Relaxed structures from a DFT study of Nb on Mo's site at the coherent twin boundary on (112) in Mo (Im-3m)

They can include metastable forms and reference structures, such as a clean host or a free molecule. Learned potentials proposed many of the starting structures, and made any amorphous part.

A guest at one site (Mo167Nb), relaxed in r2SCAN with the slip held:
168
Lattice="0 -8.9119 0 8.1861 4.4559 0 0 0 36.1514" pbc="T T T"
Mo 0.908 -6.684 1.227
Mo 3.638 -6.684 1.226
Mo 0.909 -2.228 1.226
Mo 3.637 -2.228 1.227
Mo 6.365 -2.228 1.226
Mo 6.366 2.228 1.227
Mo 2.727 -4.456 2.512
Mo 5.458 -4.455 2.511
Mo 8.185 -4.456 2.512
Mo 2.727 0 2.512
Mo 5.458 -0.001 2.511
Mo 8.185 0 2.512
Mo 1.826 -6.684 3.798
Mo 1.823 -2.228 3.803
Mo 4.551 -2.228 3.805
Mo 7.283 -2.228 3.807
Mo 4.552 2.228 3.8
Mo 7.281 2.228 3.802
Mo 0.92 -4.453 5.08
Mo 3.651 -4.458 5.076
Mo 6.374 -4.459 5.081
Mo 0.92 -0.003 5.08
Mo 3.651 0.002 5.076
Mo 6.374 0.003 5.081
Mo 2.722 -6.684 6.366
Mo 2.719 -2.228 6.375
Mo 5.445 -2.228 6.368
Mo 8.173 -2.228 6.352
Mo 5.45 2.228 6.365
Mo 8.174 2.228 6.369
Mo 4.553 -4.457 7.624
Mo 7.276 -4.457 7.623
Mo 1.833 -4.438 7.614
Mo 1.833 -0.018 7.614
Mo 4.553 0.001 7.624
Mo 7.276 0.001 7.623
Nb 0.893 -6.684 8.986
Mo 3.657 -6.684 8.986
Mo 0.896 -2.228 8.986
Mo 3.632 -2.228 8.986
Mo 6.324 -2.228 8.986
Mo 6.36 2.228 8.986
Mo 4.553 -4.457 10.348
Mo 7.276 -4.457 10.349
Mo 4.553 0.001 10.348
Mo 7.276 0.001 10.349
Mo 1.833 -4.438 10.358
Mo 1.833 -0.018 10.358
Mo 2.722 -6.684 11.606
Mo 2.719 -2.228 11.597
Mo 5.445 -2.228 11.604
Mo 8.173 -2.228 11.62
Mo 5.45 2.228 11.607
Mo 8.174 2.228 11.603
Mo 0.92 -4.453 12.892
Mo 3.651 -4.458 12.896
Mo 6.374 -4.459 12.891
Mo 0.92 -0.003 12.892
Mo 3.651 0.002 12.896
Mo 6.374 0.003 12.891
Mo 1.826 -6.684 14.174
Mo 1.823 -2.228 14.169
Mo 4.551 -2.228 14.167
Mo 7.283 -2.228 14.165
Mo 4.552 2.228 14.172
Mo 7.281 2.228 14.17
Mo 2.727 -4.456 15.46
Mo 5.458 -4.455 15.461
Mo 8.185 -4.456 15.46
Mo 2.727 0 15.46
Mo 5.458 -0.001 15.461
Mo 8.185 0 15.46
Mo 0.908 -6.684 16.745
Mo 3.638 -6.684 16.746
Mo 0.909 -2.228 16.746
Mo 3.637 -2.228 16.745
Mo 6.365 -2.228 16.746
Mo 6.366 2.228 16.745
Mo 1.819 -4.456 18.03
Mo 4.547 -4.456 18.03
Mo 7.277 -4.456 18.03
Mo 1.819 0 18.03
Mo 4.547 0 18.03
Mo 7.277 0 18.03
Mo 0.001 -6.684 19.313
Mo 2.729 -6.684 19.313
Mo 0 -2.228 19.313
Mo 2.729 -2.228 19.313
Mo 5.458 -2.228 19.313
Mo 5.458 2.228 19.313
Mo 0.911 -4.456 20.599
Mo 3.64 -4.456 20.599
Mo 6.368 -4.456 20.599
Mo 0.911 0 20.599
Mo 3.64 0 20.599
Mo 6.368 0 20.599
Mo 1.815 -6.684 21.889
Mo 1.814 -2.228 21.888
Mo 4.543 -2.228 21.889
Mo 7.272 -2.228 21.888
Mo 4.543 2.228 21.889
Mo 7.272 2.228 21.889
Mo 2.719 -4.456 23.167
Mo 5.448 -4.456 23.167
Mo 8.177 -4.456 23.167
Mo 2.719 0 23.167
Mo 5.448 0 23.167
Mo 8.177 0 23.167
Mo 0.916 -6.684 24.453
Mo 3.645 -6.684 24.453
Mo 0.916 -2.228 24.453
Mo 3.645 -2.228 24.453
Mo 6.373 -2.228 24.453
Mo 6.373 2.228 24.453
Mo 1.815 -4.456 25.706
Mo 4.544 -4.456 25.706
Mo 7.273 -4.456 25.706
Mo 1.815 0 25.706
Mo 4.544 0 25.706
Mo 7.273 0 25.706
Mo 0.011 -6.684 27.062
Mo 2.74 -6.684 27.062
Mo 0.011 -2.228 27.062
Mo 2.74 -2.228 27.062
Mo 5.469 -2.228 27.062
Mo 5.469 2.228 27.062
Mo 1.815 -4.456 28.417
Mo 4.544 -4.456 28.417
Mo 7.273 -4.456 28.417
Mo 1.815 0 28.417
Mo 4.544 0 28.417
Mo 7.273 0 28.417
Mo 0.916 -6.684 29.67
Mo 3.645 -6.684 29.67
Mo 0.916 -2.228 29.67
Mo 3.645 -2.228 29.67
Mo 6.373 -2.228 29.67
Mo 6.373 2.228 29.67
Mo 2.719 -4.456 30.956
Mo 5.448 -4.456 30.956
Mo 8.177 -4.456 30.956
Mo 2.719 0 30.956
Mo 5.448 0 30.956
Mo 8.177 0 30.956
Mo 1.815 -6.684 32.235
Mo 1.814 -2.228 32.235
Mo 4.543 -2.228 32.235
Mo 7.272 -2.228 32.235
Mo 4.543 2.228 32.235
Mo 7.272 2.228 32.235
Mo 0.911 -4.456 33.524
Mo 3.64 -4.456 33.525
Mo 6.368 -4.456 33.524
Mo 0.911 0 33.524
Mo 3.64 0 33.525
Mo 6.368 0 33.524
Mo 0.001 -6.684 34.81
Mo 2.729 -6.684 34.81
Mo 0 -2.228 34.811
Mo 2.729 -2.228 34.811
Mo 5.458 -2.228 34.81
Mo 5.458 2.228 34.81
Mo 1.819 -4.456 36.094
Mo 4.547 -4.456 36.093
Mo 7.277 -4.456 36.094
Mo 1.819 0 36.094
Mo 4.547 0 36.093
Mo 7.277 0 36.094

A guest at one site (Mo167Nb), relaxed in r2SCAN with the slip held:
168
Lattice="0 -8.9119 0 8.1861 4.4559 0 0 0 36.1514" pbc="T T T"
Mo 0.908 -6.684 1.227
Mo 3.637 -6.684 1.226
Mo 0.908 -2.227 1.227
Mo 3.637 -2.228 1.226
Mo 6.368 -2.228 1.226
Mo 6.368 2.228 1.226
Mo 2.726 -4.456 2.513
Mo 5.454 -4.456 2.515
Mo 0.001 0 2.517
Mo 2.729 0 2.508
Mo 5.455 0 2.51
Mo 8.185 0 2.511
Mo 1.823 -6.682 3.801
Mo 1.823 -2.23 3.801
Mo 4.554 -2.227 3.798
Mo 7.278 -2.226 3.801
Mo 4.554 2.227 3.798
Mo 7.278 2.226 3.801
Mo 0.913 -4.456 5.08
Mo 3.644 -4.456 5.087
Mo 6.374 -4.456 5.081
Mo 0.912 0 5.07
Mo 3.648 0 5.082
Mo 6.378 0 5.074
Mo 2.729 -6.671 6.362
Mo 2.729 -2.241 6.362
Mo 5.45 -2.228 6.367
Mo 8.177 -2.225 6.372
Mo 5.45 2.228 6.367
Mo 8.177 2.225 6.372
Mo 1.83 -4.456 7.63
Mo 4.562 -4.456 7.625
Mo 7.26 -4.456 7.625
Mo 4.591 0 7.618
Mo 7.278 0 7.617
Nb 1.839 0 7.656
Mo 0.895 -6.652 8.999
Mo 3.63 -6.674 8.997
Mo 0.895 -2.26 8.999
Mo 3.63 -2.238 8.997
Mo 6.358 -2.226 8.99
Mo 6.358 2.226 8.99
Mo 4.554 -4.456 10.342
Mo 7.29 -4.456 10.339
Mo 4.538 0 10.338
Mo 7.273 0 10.347
Mo 1.82 -4.456 10.354
Mo 1.818 0 10.396
Mo 2.723 -6.678 11.606
Mo 2.723 -2.234 11.606
Mo 5.451 -2.229 11.6
Mo 8.172 -2.224 11.608
Mo 5.451 2.229 11.6
Mo 8.172 2.224 11.608
Mo 0.915 -4.456 12.891
Mo 3.648 -4.456 12.888
Mo 6.375 -4.456 12.888
Mo 0.919 0 12.888
Mo 3.653 0 12.894
Mo 6.371 0 12.889
Mo 1.824 -6.684 14.17
Mo 1.824 -2.228 14.17
Mo 4.552 -2.229 14.169
Mo 7.282 -2.23 14.168
Mo 4.552 2.229 14.169
Mo 7.282 2.23 14.168
Mo 2.728 -4.456 15.459
Mo 5.456 -4.456 15.458
Mo 2.727 0 15.458
Mo 5.458 0 15.459
Mo 8.184 0 15.458
Mo 8.184 4.456 15.461
Mo 0.909 -6.684 16.745
Mo 3.638 -6.684 16.744
Mo 0.909 -2.228 16.745
Mo 3.638 -2.228 16.744
Mo 6.366 -2.228 16.746
Mo 6.366 2.228 16.746
Mo 1.82 -4.456 18.028
Mo 4.549 -4.456 18.029
Mo 7.278 -4.456 18.027
Mo 1.82 0 18.03
Mo 4.548 0 18.029
Mo 7.277 0 18.028
Mo 0.002 -6.684 19.312
Mo 2.73 -6.684 19.312
Mo 0.002 -2.228 19.312
Mo 2.73 -2.228 19.312
Mo 5.459 -2.228 19.311
Mo 5.459 2.228 19.311
Mo 0.912 -4.456 20.598
Mo 3.641 -4.456 20.598
Mo 6.369 -4.456 20.598
Mo 0.912 0 20.597
Mo 3.641 0 20.598
Mo 6.369 0 20.598
Mo 1.815 -6.684 21.887
Mo 1.815 -2.228 21.887
Mo 4.544 -2.228 21.888
Mo 7.273 -2.228 21.888
Mo 4.544 2.228 21.888
Mo 7.273 2.228 21.888
Mo 2.72 -4.456 23.166
Mo 5.449 -4.456 23.166
Mo 8.177 -4.456 23.167
Mo 2.72 0 23.166
Mo 5.449 0 23.166
Mo 8.177 0 23.166
Mo 0.916 -6.684 24.452
Mo 3.645 -6.684 24.452
Mo 0.916 -2.228 24.452
Mo 3.645 -2.228 24.452
Mo 6.374 -2.228 24.452
Mo 6.374 2.228 24.452
Mo 1.816 -4.456 25.705
Mo 4.544 -4.456 25.705
Mo 7.272 -4.456 25.705
Mo 1.816 0 25.705
Mo 4.544 0 25.705
Mo 7.273 0 25.706
Mo 0.01 -6.684 27.061
Mo 2.739 -6.684 27.061
Mo 0.01 -2.228 27.061
Mo 2.739 -2.228 27.061
Mo 5.468 -2.228 27.061
Mo 5.468 2.228 27.061
Mo 1.814 -4.456 28.416
Mo 4.543 -4.456 28.416
Mo 7.272 -4.456 28.417
Mo 1.814 0 28.417
Mo 4.544 0 28.416
Mo 7.271 0 28.417
Mo 0.915 -6.684 29.67
Mo 3.644 -6.684 29.669
Mo 0.915 -2.228 29.67
Mo 3.644 -2.228 29.669
Mo 6.373 -2.228 29.67
Mo 6.373 2.228 29.67
Mo 2.719 -4.456 30.956
Mo 5.447 -4.456 30.956
Mo 8.176 -4.456 30.957
Mo 2.719 0 30.955
Mo 5.447 0 30.956
Mo 8.176 0 30.956
Mo 1.814 -6.684 32.234
Mo 1.814 -2.228 32.234
Mo 4.543 -2.228 32.235
Mo 7.271 -2.228 32.234
Mo 4.543 2.228 32.235
Mo 7.271 2.228 32.234
Mo 0.91 -4.456 33.524
Mo 3.639 -4.456 33.524
Mo 6.368 -4.456 33.524
Mo 0.91 0 33.523
Mo 3.638 0 33.524
Mo 6.368 0 33.524
Mo 0 -6.684 34.81
Mo 2.728 -6.684 34.81
Mo 0 -2.228 34.81
Mo 2.728 -2.228 34.81
Mo 5.457 -2.228 34.809
Mo 5.457 2.228 34.809
Mo 1.819 -4.456 36.093
Mo 4.548 -4.456 36.094
Mo 7.275 -4.456 36.093
Mo 1.819 0 36.095
Mo 4.548 0 36.093
Mo 7.276 0 36.093

A guest at one site (Mo167Nb), relaxed in r2SCAN with the slip held:
168
Lattice="0 -8.9119 0 8.1861 4.4559 0 0 0 36.1514" pbc="T T T"
Mo 0.912 -6.684 1.223
Mo 3.639 -6.684 1.224
Mo 0.909 -2.228 1.228
Mo 3.637 -2.228 1.229
Mo 6.369 -2.228 1.23
Mo 6.367 2.228 1.226
Mo -0.001 -4.453 2.512
Mo 2.73 -4.457 2.509
Mo 5.454 -4.458 2.513
Mo -0.001 -0.003 2.512
Mo 2.73 0.001 2.509
Mo 5.454 0.002 2.513
Mo 1.826 -6.684 3.8
Mo 1.822 -2.228 3.809
Mo 4.548 -2.228 3.804
Mo 7.275 -2.228 3.788
Mo 4.55 2.228 3.799
Mo 7.274 2.228 3.803
Mo 3.645 -4.455 5.083
Mo 6.369 -4.462 5.083
Mo 0.922 -4.44 5.076
Mo 0.922 -0.016 5.076
Mo 3.645 -0.001 5.083
Mo 6.369 0.006 5.083
Mo 2.735 -6.684 6.372
Mo 2.727 -2.228 6.378
Mo 5.429 -2.228 6.374
Nb 8.173 -2.228 6.379
Mo 5.438 2.228 6.369
Mo 8.178 2.228 6.375
Mo 1.828 -4.45 7.635
Mo 4.549 -4.456 7.632
Mo 7.269 -4.476 7.641
Mo 1.828 -0.006 7.635
Mo 4.549 0.001 7.632
Mo 7.269 0.021 7.641
Mo 0.905 -6.684 9.009
Mo 3.628 -6.684 8.99
Mo 0.904 -2.228 8.995
Mo 3.63 -2.228 8.995
Mo 6.356 -2.228 8.997
Mo 6.357 2.228 8.982
Mo 4.555 -4.457 10.347
Mo 4.555 0.001 10.347
Mo 1.828 -4.452 10.352
Mo 7.286 -4.455 10.355
Mo 1.828 -0.004 10.352
Mo 7.286 -0.001 10.355
Mo 2.725 -6.684 11.602
Mo 2.724 -2.228 11.602
Mo 5.453 -2.228 11.601
Mo 8.183 -2.228 11.609
Mo 5.453 2.228 11.599
Mo 8.18 2.228 11.601
Mo 0.922 -4.456 12.89
Mo 3.651 -4.456 12.889
Mo 6.378 -4.456 12.889
Mo 0.922 0 12.89
Mo 3.651 0 12.889
Mo 6.378 0 12.889
Mo 1.826 -6.684 14.169
Mo 1.825 -2.228 14.168
Mo 4.554 -2.228 14.167
Mo 7.283 -2.228 14.167
Mo 4.554 2.228 14.167
Mo 7.282 2.228 14.167
Mo -0.001 -4.456 15.458
Mo 2.729 -4.456 15.458
Mo 5.457 -4.456 15.458
Mo -0.001 0 15.458
Mo 2.729 0 15.458
Mo 5.457 0 15.458
Mo 0.909 -6.684 16.744
Mo 3.638 -6.684 16.744
Mo 0.909 -2.228 16.744
Mo 3.638 -2.228 16.744
Mo 6.366 -2.228 16.744
Mo 6.366 2.228 16.743
Mo 1.819 -4.456 18.028
Mo 4.548 -4.456 18.027
Mo 7.276 -4.456 18.028
Mo 1.819 0 18.028
Mo 4.548 0 18.027
Mo 7.276 0 18.028
Mo 0 -6.684 19.311
Mo 2.729 -6.684 19.311
Mo 0 -2.228 19.311
Mo 2.729 -2.228 19.311
Mo 5.457 -2.228 19.311
Mo 5.457 2.228 19.311
Mo 0.909 -4.456 20.597
Mo 3.638 -4.456 20.597
Mo 6.367 -4.456 20.597
Mo 0.909 0 20.597
Mo 3.638 0 20.597
Mo 6.367 0 20.597
Mo 1.813 -6.684 21.887
Mo 1.813 -2.228 21.887
Mo 4.541 -2.228 21.887
Mo 7.27 -2.228 21.887
Mo 4.541 2.228 21.887
Mo 7.27 2.228 21.887
Mo 2.717 -4.456 23.165
Mo 5.446 -4.456 23.166
Mo 8.175 -4.456 23.165
Mo 2.717 0 23.165
Mo 5.446 0 23.166
Mo 8.175 0 23.165
Mo 0.913 -6.684 24.452
Mo 3.642 -6.684 24.452
Mo 0.914 -2.228 24.452
Mo 3.642 -2.228 24.452
Mo 6.371 -2.228 24.452
Mo 6.371 2.228 24.452
Mo 1.812 -4.456 25.705
Mo 4.541 -4.456 25.705
Mo 7.27 -4.456 25.705
Mo 1.812 0 25.705
Mo 4.541 0 25.705
Mo 7.27 0 25.705
Mo 0.008 -6.684 27.06
Mo 2.737 -6.684 27.06
Mo 0.008 -2.228 27.06
Mo 2.737 -2.228 27.06
Mo 5.466 -2.228 27.06
Mo 5.466 2.228 27.06
Mo 1.816 -4.456 28.416
Mo 4.544 -4.456 28.416
Mo 7.273 -4.456 28.416
Mo 1.816 0 28.416
Mo 4.544 0 28.416
Mo 7.273 0 28.416
Mo 0.917 -6.684 29.669
Mo 3.646 -6.684 29.669
Mo 0.917 -2.228 29.669
Mo 3.645 -2.228 29.669
Mo 6.374 -2.228 29.67
Mo 6.374 2.228 29.669
Mo 2.721 -4.456 30.956
Mo 5.45 -4.456 30.956
Mo 8.179 -4.456 30.955
Mo 2.721 0 30.956
Mo 5.45 0 30.956
Mo 8.179 0 30.955
Mo 1.816 -6.684 32.234
Mo 1.817 -2.228 32.234
Mo 4.545 -2.228 32.234
Mo 7.274 -2.228 32.234
Mo 4.545 2.228 32.234
Mo 7.274 2.228 32.234
Mo 0.913 -4.456 33.524
Mo 3.641 -4.456 33.524
Mo 6.371 -4.456 33.524
Mo 0.913 0 33.524
Mo 3.641 0 33.524
Mo 6.371 0 33.524
Mo 0.002 -6.684 34.811
Mo 2.732 -6.684 34.809
Mo 0.003 -2.228 34.81
Mo 2.731 -2.228 34.81
Mo 5.459 -2.228 34.809
Mo 5.46 2.228 34.81
Mo 1.821 -4.456 36.094
Mo 4.55 -4.456 36.093
Mo 7.278 -4.455 36.095
Mo 1.821 0 36.094
Mo 4.55 0 36.093
Mo 7.278 -0.001 36.095

A guest at one site (Mo167Nb), relaxed in r2SCAN with the slip held:
168
Lattice="0 -8.9119 0 8.1861 4.4559 0 0 0 36.1514" pbc="T T T"
Nb 0.909 -6.684 1.233
Mo 3.657 -6.684 1.231
Mo 0.909 -2.228 1.233
Mo 3.645 -2.228 1.236
Mo 6.348 -2.228 1.233
Mo 6.359 2.228 1.229
Mo 2.734 -4.451 2.525
Mo 5.457 -4.456 2.524
Mo 2.734 -0.005 2.525
Mo 5.457 0 2.524
Mo 8.179 0.017 2.529
Mo 8.179 4.439 2.529
Mo 1.831 -6.684 3.83
Mo 1.83 -2.228 3.816
Mo 4.555 -2.228 3.819
Mo 7.28 -2.228 3.819
Mo 4.558 2.228 3.815
Mo 7.284 2.228 3.81
Mo 0.92 -4.453 5.096
Mo 3.651 -4.454 5.096
Mo 6.376 -4.455 5.098
Mo 0.92 -0.003 5.096
Mo 3.651 -0.002 5.096
Mo 6.376 -0.001 5.098
Mo 2.723 -6.684 6.378
Mo 2.724 -2.228 6.383
Mo 5.452 -2.228 6.384
Mo 8.179 -2.228 6.385
Mo 5.454 2.228 6.38
Mo 8.182 2.228 6.381
Mo 1.825 -4.456 7.635
Mo 4.553 -4.456 7.636
Mo 7.282 -4.456 7.636
Mo 1.825 0.001 7.635
Mo 4.553 0 7.636
Mo 7.282 0 7.636
Mo 0.901 -6.684 8.991
Mo 3.63 -6.684 8.993
Mo 0.9 -2.228 8.991
Mo 3.628 -2.228 8.991
Mo 6.358 -2.228 8.992
Mo 6.357 2.228 8.992
Mo 1.824 -4.456 10.347
Mo 4.553 -4.456 10.348
Mo 7.282 -4.456 10.347
Mo 1.824 0 10.347
Mo 4.553 0 10.348
Mo 7.282 0 10.347
Mo 2.724 -6.684 11.6
Mo 2.723 -2.228 11.6
Mo 5.452 -2.228 11.601
Mo 8.181 -2.228 11.6
Mo 5.452 2.228 11.601
Mo 8.181 2.228 11.6
Mo 0.92 -4.456 12.887
Mo 3.649 -4.456 12.887
Mo 6.377 -4.456 12.887
Mo 0.92 0 12.887
Mo 3.649 0 12.887
Mo 6.377 0 12.887
Mo 1.825 -6.684 14.165
Mo 1.825 -2.228 14.165
Mo 4.553 -2.228 14.165
Mo 7.282 -2.228 14.165
Mo 4.553 2.228 14.165
Mo 7.282 2.228 14.165
Mo -0.001 -4.456 15.455
Mo 2.728 -4.456 15.455
Mo 5.457 -4.456 15.455
Mo -0.001 0 15.455
Mo 2.728 0 15.455
Mo 5.457 0 15.455
Mo 0.909 -6.684 16.741
Mo 3.638 -6.684 16.741
Mo 0.909 -2.228 16.741
Mo 3.638 -2.228 16.741
Mo 6.367 -2.228 16.741
Mo 6.367 2.228 16.741
Mo 1.819 -4.456 18.025
Mo 4.548 -4.456 18.025
Mo 7.277 -4.456 18.025
Mo 1.819 0 18.025
Mo 4.548 0 18.025
Mo 7.277 0 18.025
Mo 0 -6.684 19.308
Mo 2.729 -6.684 19.308
Mo 0 -2.228 19.308
Mo 2.729 -2.228 19.308
Mo 5.458 -2.228 19.308
Mo 5.458 2.228 19.308
Mo 0.91 -4.456 20.594
Mo 3.639 -4.456 20.594
Mo 6.368 -4.456 20.594
Mo 0.91 0 20.594
Mo 3.639 0 20.594
Mo 6.368 0 20.594
Mo 1.814 -6.684 21.884
Mo 1.814 -2.228 21.884
Mo 4.542 -2.228 21.884
Mo 7.271 -2.228 21.884
Mo 4.542 2.228 21.884
Mo 7.271 2.228 21.884
Mo 2.718 -4.456 23.163
Mo 5.447 -4.456 23.163
Mo 8.176 -4.456 23.163
Mo 2.718 0 23.163
Mo 5.447 0 23.163
Mo 8.176 0 23.163
Mo 0.915 -6.684 24.449
Mo 3.643 -6.684 24.449
Mo 0.915 -2.228 24.449
Mo 3.643 -2.228 24.449
Mo 6.372 -2.228 24.449
Mo 6.372 2.228 24.449
Mo 1.813 -4.456 25.702
Mo 4.542 -4.456 25.702
Mo 7.271 -4.456 25.702
Mo 1.813 0 25.702
Mo 4.542 0 25.702
Mo 7.271 0 25.702
Mo 0.009 -6.684 27.057
Mo 2.738 -6.684 27.058
Mo 0.009 -2.228 27.058
Mo 2.738 -2.228 27.058
Mo 5.467 -2.228 27.058
Mo 5.467 2.228 27.058
Mo 1.814 -4.456 28.413
Mo 4.543 -4.456 28.412
Mo 7.272 -4.456 28.413
Mo 1.814 0 28.413
Mo 4.543 0 28.412
Mo 7.272 0 28.413
Mo 0.914 -6.684 29.667
Mo 3.644 -6.684 29.666
Mo 0.915 -2.228 29.667
Mo 3.643 -2.228 29.667
Mo 6.371 -2.228 29.666
Mo 6.372 2.228 29.666
Mo 2.718 -4.456 30.952
Mo 5.448 -4.456 30.952
Mo 8.176 -4.456 30.954
Mo 2.718 0 30.952
Mo 5.448 0 30.952
Mo 8.176 0 30.954
Mo 1.815 -6.684 32.228
Mo 1.813 -2.228 32.233
Mo 4.541 -2.228 32.234
Mo 7.271 -2.228 32.235
Mo 4.543 2.228 32.229
Mo 7.271 2.228 32.232
Mo 0.91 -4.454 33.521
Mo 3.64 -4.457 33.519
Mo 6.364 -4.458 33.521
Mo 0.91 -0.002 33.521
Mo 3.64 0.001 33.519
Mo 6.364 0.002 33.521
Mo 2.731 -6.684 34.805
Mo 2.727 -2.228 34.814
Mo 5.453 -2.228 34.81
Mo 8.18 -2.228 34.792
Mo 5.456 2.228 34.805
Mo 8.181 2.228 34.808
Mo 4.548 -4.456 36.095
Mo 7.271 -4.461 36.094
Mo 1.825 -4.439 36.088
Mo 1.825 -0.017 36.088
Mo 4.548 0 36.095
Mo 7.271 0.005 36.094

A guest at one site (Mo167Nb), relaxed in r2SCAN with the slip held:
168
Lattice="0 -8.9119 0 8.1861 4.4559 0 0 0 36.1514" pbc="T T T"
Mo 0.903 -6.667 1.244
Mo 3.644 -6.679 1.238
Mo 0.903 -2.245 1.244
Mo 3.644 -2.233 1.238
Mo 6.367 -2.228 1.237
Mo 6.367 2.228 1.237
Mo 0.001 -4.456 2.52
Mo 2.734 -4.456 2.526
Mo 5.458 -4.456 2.529
Mo 8.183 -4.456 2.529
Mo 2.735 0 2.54
Mo 5.461 0 2.524
Mo 1.825 -6.681 3.817
Mo 1.825 -2.23 3.817
Mo 4.557 -2.23 3.817
Mo 7.281 -2.229 3.819
Mo 4.557 2.23 3.817
Mo 7.281 2.229 3.819
Mo 0.921 -4.456 5.094
Mo 3.649 -4.456 5.095
Mo 6.377 -4.456 5.098
Mo 0.919 0 5.098
Mo 3.648 0 5.091
Mo 6.379 0 5.093
Mo 2.724 -6.684 6.381
Mo 2.724 -2.228 6.381
Mo 5.451 -2.228 6.382
Mo 8.181 -2.228 6.382
Mo 5.451 2.228 6.382
Mo 8.181 2.228 6.382
Mo 1.824 -4.456 7.635
Mo 4.553 -4.456 7.635
Mo 7.281 -4.456 7.636
Mo 1.825 0 7.634
Mo 4.553 0 7.636
Mo 7.281 0 7.635
Mo 0.9 -6.684 8.991
Mo 3.628 -6.684 8.991
Mo 0.9 -2.228 8.991
Mo 3.628 -2.228 8.991
Mo 6.358 -2.228 8.992
Mo 6.358 2.228 8.992
Mo 1.825 -4.456 10.347
Mo 4.553 -4.456 10.346
Mo 7.282 -4.456 10.347
Mo 1.824 0 10.347
Mo 4.554 0 10.346
Mo 7.282 0 10.347
Mo 2.724 -6.684 11.6
Mo 2.724 -2.228 11.6
Mo 5.452 -2.228 11.6
Mo 8.181 -2.228 11.6
Mo 5.452 2.228 11.6
Mo 8.181 2.228 11.6
Mo 0.92 -4.456 12.886
Mo 3.649 -4.456 12.886
Mo 6.377 -4.456 12.886
Mo 0.92 0 12.886
Mo 3.649 0 12.886
Mo 6.377 0 12.886
Mo 1.825 -6.684 14.164
Mo 1.825 -2.228 14.164
Mo 4.553 -2.228 14.164
Mo 7.282 -2.228 14.164
Mo 4.553 2.228 14.164
Mo 7.282 2.228 14.164
Mo -0.001 -4.456 15.454
Mo 2.728 -4.456 15.454
Mo 5.457 -4.456 15.454
Mo -0.001 0 15.454
Mo 2.728 0 15.454
Mo 5.457 0 15.454
Mo 0.909 -6.684 16.74
Mo 3.638 -6.684 16.74
Mo 0.909 -2.228 16.74
Mo 3.638 -2.228 16.74
Mo 6.367 -2.228 16.74
Mo 6.367 2.228 16.74
Mo 1.819 -4.456 18.024
Mo 4.548 -4.456 18.024
Mo 7.276 -4.456 18.024
Mo 1.819 0 18.024
Mo 4.548 0 18.024
Mo 7.277 0 18.024
Mo 0 -6.684 19.308
Mo 2.729 -6.684 19.307
Mo 0 -2.228 19.308
Mo 2.729 -2.228 19.307
Mo 5.458 -2.228 19.307
Mo 5.458 2.228 19.307
Mo 0.91 -4.456 20.593
Mo 3.639 -4.456 20.593
Mo 6.368 -4.456 20.593
Mo 0.91 0 20.593
Mo 3.639 0 20.593
Mo 6.368 0 20.593
Mo 1.814 -6.684 21.883
Mo 1.814 -2.228 21.883
Mo 4.542 -2.228 21.883
Mo 7.271 -2.228 21.883
Mo 4.542 2.228 21.883
Mo 7.271 2.228 21.883
Mo 2.718 -4.456 23.162
Mo 5.447 -4.456 23.162
Mo 8.176 -4.456 23.162
Mo 2.718 0 23.162
Mo 5.447 0 23.162
Mo 8.176 0 23.162
Mo 0.915 -6.684 24.448
Mo 3.643 -6.684 24.448
Mo 0.915 -2.228 24.448
Mo 3.643 -2.228 24.448
Mo 6.372 -2.228 24.448
Mo 6.372 2.228 24.448
Mo 1.813 -4.456 25.701
Mo 4.542 -4.456 25.701
Mo 7.271 -4.456 25.701
Mo 1.814 0 25.701
Mo 4.542 0 25.701
Mo 7.271 0 25.701
Mo 0.01 -6.684 27.057
Mo 2.738 -6.684 27.057
Mo 0.01 -2.228 27.057
Mo 2.738 -2.228 27.057
Mo 5.467 -2.228 27.056
Mo 5.467 2.228 27.056
Mo 1.814 -4.456 28.413
Mo 4.543 -4.456 28.412
Mo 7.271 -4.456 28.412
Mo 1.813 0 28.413
Mo 4.543 0 28.412
Mo 7.271 0 28.413
Mo 0.915 -6.684 29.667
Mo 3.643 -6.684 29.665
Mo 0.915 -2.228 29.667
Mo 3.643 -2.228 29.665
Mo 6.373 -2.228 29.666
Mo 6.373 2.228 29.666
Mo 2.719 0 30.95
Mo 2.718 -4.456 30.954
Mo 5.446 -4.456 30.955
Mo 8.176 -4.456 30.956
Mo 5.447 0 30.95
Mo 8.175 0 30.952
Mo 1.813 -6.681 32.231
Mo 1.813 -2.23 32.231
Mo 4.544 -2.227 32.229
Mo 7.268 -2.226 32.231
Mo 4.544 2.227 32.229
Mo 7.268 2.226 32.231
Mo 0.904 -4.456 33.522
Mo 3.637 -4.456 33.528
Mo 6.363 -4.456 33.523
Mo 0.903 0 33.507
Mo 3.641 0 33.518
Mo 6.366 0 33.519
Mo 2.735 -6.667 34.804
Mo 2.735 -2.245 34.804
Mo 5.458 -2.228 34.81
Mo 8.18 -2.223 34.81
Mo 5.458 2.228 34.81
Mo 8.18 2.223 34.81
Mo 1.819 -4.456 36.1
Mo 4.555 -4.456 36.103
Mo 7.258 -4.456 36.101
Nb 1.819 0 36.1
Mo 4.566 0 36.098
Mo 7.27 0 36.096
